Relaxed structures from a DFT study of HF adsorbed on Ru(0001) precovered with 5.9 I per nm²

They can include metastable forms and reference structures, such as a clean host or a free molecule. Learned potentials proposed many of the starting structures, and made any amorphous part.

A slab (FHI6Ru64), relaxed in rev-vdW-DF2 with the first 32 atoms held:
72
Lattice="10.8425 0 0 -5.4212 9.3898 0 0 0 22.5" pbc="T T F"
Ru 0 1.565 6
Ru 2.711 1.565 6
Ru 5.421 1.565 6
Ru 8.132 1.565 6
Ru -1.355 3.912 6
Ru 1.355 3.912 6
Ru 4.066 3.912 6
Ru 6.777 3.912 6
Ru -2.711 6.26 6
Ru 0 6.26 6
Ru 2.711 6.26 6
Ru 5.421 6.26 6
Ru -4.066 8.607 6
Ru -1.355 8.607 6
Ru 1.355 8.607 6
Ru 4.066 8.607 6
Ru 1.355 0.783 8.138
Ru 4.066 0.783 8.138
Ru 6.777 0.783 8.138
Ru 9.487 0.783 8.138
Ru 0 3.13 8.138
Ru 2.711 3.13 8.138
Ru 5.421 3.13 8.138
Ru 8.132 3.13 8.138
Ru -1.355 5.477 8.138
Ru 1.355 5.477 8.138
Ru 4.066 5.477 8.138
Ru 6.777 5.477 8.138
Ru -2.711 7.825 8.138
Ru 0 7.825 8.138
Ru 2.711 7.825 8.138
Ru 5.421 7.825 8.138
Ru -0.004 1.566 10.261
Ru 2.713 1.557 10.261
Ru 5.43 1.565 10.274
Ru 8.139 1.559 10.28
Ru -1.35 3.918 10.268
Ru 1.369 3.918 10.266
Ru 4.077 3.905 10.267
Ru 6.777 3.916 10.28
Ru -2.714 6.247 10.276
Ru 0.005 6.259 10.27
Ru 2.71 6.256 10.277
Ru 5.437 6.255 10.278
Ru -4.07 8.601 10.266
Ru -1.349 8.608 10.269
Ru 1.359 8.608 10.267
Ru 4.07 8.603 10.273
Ru 1.349 0.78 12.3
Ru 4.055 0.779 12.335
Ru 6.765 0.784 12.333
Ru 0.01 3.136 12.3
Ru 2.721 3.123 12.305
Ru 5.429 3.109 12.341
Ru 8.165 3.151 12.322
Ru 4.077 5.445 12.316
Ru -1.351 5.498 12.331
Ru 6.78 5.478 12.342
Ru -2.737 7.828 12.314
Ru 0.008 7.829 12.315
Ru 2.715 7.833 12.319
Ru 5.407 7.815 12.334
Ru 9.497 0.774 12.354
Ru 1.346 5.479 12.362
I -1.187 2.705 14.632
I 2.993 4.414 14.631
I -0.287 6.526 14.637
I -2.952 9.362 14.591
I 5.965 1.805 14.736
I 4.017 8.179 14.653
H 6.595 4.327 14.828
F 6.76 5.271 14.829

A slab (FHI6Ru64), relaxed in rev-vdW-DF2 with the first 32 atoms held:
72
Lattice="10.8425 0 0 -5.4212 9.3898 0 0 0 22.5" pbc="T T F"
Ru 0 1.565 6
Ru 2.711 1.565 6
Ru 5.421 1.565 6
Ru 8.132 1.565 6
Ru -1.355 3.912 6
Ru 1.355 3.912 6
Ru 4.066 3.912 6
Ru 6.777 3.912 6
Ru -2.711 6.26 6
Ru 0 6.26 6
Ru 2.711 6.26 6
Ru 5.421 6.26 6
Ru -4.066 8.607 6
Ru -1.355 8.607 6
Ru 1.355 8.607 6
Ru 4.066 8.607 6
Ru 1.355 0.783 8.138
Ru 4.066 0.783 8.138
Ru 6.777 0.783 8.138
Ru 9.487 0.783 8.138
Ru 0 3.13 8.138
Ru 2.711 3.13 8.138
Ru 5.421 3.13 8.138
Ru 8.132 3.13 8.138
Ru -1.355 5.477 8.138
Ru 1.355 5.477 8.138
Ru 4.066 5.477 8.138
Ru 6.777 5.477 8.138
Ru -2.711 7.825 8.138
Ru 0 7.825 8.138
Ru 2.711 7.825 8.138
Ru 5.421 7.825 8.138
Ru 0.011 1.564 10.284
Ru 2.718 1.563 10.275
Ru 5.419 1.565 10.28
Ru 8.142 1.562 10.268
Ru -1.358 3.91 10.275
Ru 1.359 3.911 10.28
Ru 4.076 3.908 10.28
Ru 6.78 3.901 10.277
Ru -2.714 6.262 10.257
Ru 0.003 6.252 10.259
Ru 2.716 6.255 10.267
Ru 5.421 6.25 10.267
Ru -4.062 8.609 10.274
Ru -1.35 8.607 10.265
Ru 1.361 8.602 10.262
Ru 4.072 8.612 10.263
Ru 1.378 0.789 12.339
Ru 4.079 0.756 12.338
Ru 6.799 0.781 12.315
Ru 9.498 0.783 12.328
Ru 2.714 3.108 12.333
Ru 5.418 3.136 12.336
Ru 8.125 3.11 12.337
Ru -0.023 3.162 12.342
Ru -1.361 5.48 12.301
Ru 1.367 5.496 12.334
Ru 4.061 5.473 12.327
Ru 6.767 5.475 12.316
Ru -2.716 7.823 12.324
Ru -0.001 7.824 12.304
Ru 2.722 7.814 12.315
Ru 5.429 7.827 12.311
I 8.195 1.449 14.583
I 2.839 6.324 14.597
I 6.705 7.008 14.567
I 1.918 2.007 14.743
I -0.728 4.703 14.738
I -0.591 8.871 14.695
H 4.301 2.822 14.834
F 5.197 3.167 14.82

A slab (FHI6Ru64), relaxed in rev-vdW-DF2 with the first 32 atoms held:
72
Lattice="10.8425 0 0 -5.4212 9.3898 0 0 0 22.5" pbc="T T F"
Ru 0 1.565 6
Ru 2.711 1.565 6
Ru 5.421 1.565 6
Ru 8.132 1.565 6
Ru -1.355 3.912 6
Ru 1.355 3.912 6
Ru 4.066 3.912 6
Ru 6.777 3.912 6
Ru -2.711 6.26 6
Ru 0 6.26 6
Ru 2.711 6.26 6
Ru 5.421 6.26 6
Ru -4.066 8.607 6
Ru -1.355 8.607 6
Ru 1.355 8.607 6
Ru 4.066 8.607 6
Ru 1.355 0.783 8.138
Ru 4.066 0.783 8.138
Ru 6.777 0.783 8.138
Ru 9.487 0.783 8.138
Ru 0 3.13 8.138
Ru 2.711 3.13 8.138
Ru 5.421 3.13 8.138
Ru 8.132 3.13 8.138
Ru -1.355 5.477 8.138
Ru 1.355 5.477 8.138
Ru 4.066 5.477 8.138
Ru 6.777 5.477 8.138
Ru -2.711 7.825 8.138
Ru 0 7.825 8.138
Ru 2.711 7.825 8.138
Ru 5.421 7.825 8.138
Ru 0.011 1.558 10.275
Ru 2.708 1.566 10.267
Ru 5.426 1.554 10.269
Ru 8.139 1.563 10.271
Ru -1.356 3.923 10.261
Ru 1.361 3.919 10.273
Ru 4.079 3.918 10.271
Ru 6.787 3.904 10.268
Ru -0.008 6.244 10.264
Ru -2.692 6.255 10.258
Ru 2.717 6.259 10.269
Ru 5.417 6.252 10.274
Ru -4.063 8.605 10.271
Ru -1.359 8.603 10.269
Ru 1.36 8.611 10.271
Ru 4.069 8.605 10.259
Ru 4.063 0.777 12.309
Ru 9.487 0.776 12.315
Ru 2.717 3.134 12.309
Ru 5.431 3.124 12.31
Ru 8.159 3.13 12.341
Ru 0.019 3.168 12.329
Ru 6.804 5.442 12.32
Ru -1.353 5.475 12.312
Ru 1.339 5.499 12.345
Ru -2.722 7.8 12.338
Ru -0.038 7.814 12.325
Ru 2.719 7.828 12.311
Ru 5.423 7.831 12.315
Ru 1.366 0.774 12.361
Ru 6.783 0.788 12.36
Ru 4.054 5.478 12.372
I 1.47 2.692 14.623
I 5.752 4.403 14.632
I 2.486 6.51 14.625
I -4.134 8.175 14.648
I -0.329 9.29 14.617
I 8.566 1.699 14.652
H -0.746 5.562 14.814
F -0.916 5.547 15.749

A slab (FHI6Ru64), relaxed in rev-vdW-DF2 with the first 32 atoms held:
72
Lattice="10.8425 0 0 -5.4212 9.3898 0 0 0 22.5" pbc="T T F"
Ru 0 1.565 6
Ru 2.711 1.565 6
Ru 5.421 1.565 6
Ru 8.132 1.565 6
Ru -1.355 3.912 6
Ru 1.355 3.912 6
Ru 4.066 3.912 6
Ru 6.777 3.912 6
Ru -2.711 6.26 6
Ru 0 6.26 6
Ru 2.711 6.26 6
Ru 5.421 6.26 6
Ru -4.066 8.607 6
Ru -1.355 8.607 6
Ru 1.355 8.607 6
Ru 4.066 8.607 6
Ru 1.355 0.783 8.138
Ru 4.066 0.783 8.138
Ru 6.777 0.783 8.138
Ru 9.487 0.783 8.138
Ru 0 3.13 8.138
Ru 2.711 3.13 8.138
Ru 5.421 3.13 8.138
Ru 8.132 3.13 8.138
Ru -1.355 5.477 8.138
Ru 1.355 5.477 8.138
Ru 4.066 5.477 8.138
Ru 6.777 5.477 8.138
Ru -2.711 7.825 8.138
Ru 0 7.825 8.138
Ru 2.711 7.825 8.138
Ru 5.421 7.825 8.138
Ru 0.01 1.562 10.274
Ru 2.711 1.552 10.278
Ru 5.423 1.563 10.269
Ru 8.136 1.565 10.267
Ru -1.349 3.908 10.264
Ru 1.357 3.907 10.266
Ru 4.074 3.909 10.268
Ru 6.779 3.919 10.266
Ru -2.709 6.252 10.288
Ru 0 6.26 10.262
Ru 2.713 6.259 10.262
Ru 5.437 6.259 10.278
Ru -4.068 8.604 10.281
Ru -1.354 8.617 10.276
Ru 1.362 8.604 10.258
Ru 4.072 8.601 10.265
Ru 6.776 0.78 12.313
Ru 9.491 0.762 12.328
Ru -0.015 3.136 12.328
Ru 2.71 3.133 12.312
Ru 5.441 3.13 12.324
Ru 8.147 3.149 12.313
Ru -1.343 5.481 12.324
Ru 1.366 5.476 12.317
Ru 4.066 5.461 12.313
Ru 6.772 5.472 12.336
Ru -2.709 7.813 12.334
Ru 0.01 7.82 12.309
Ru 2.706 7.824 12.313
Ru 5.413 7.815 12.349
Ru 1.367 0.778 12.35
Ru 4.083 0.809 12.357
I 5.63 1.645 14.595
I 2.698 4.707 14.565
I -1.232 7.049 14.567
I 3.961 8.46 14.596
I -1.388 3.07 14.675
H 5.951 6.415 14.659
F 6.475 5.653 14.905
I 1.841 0.779 14.979
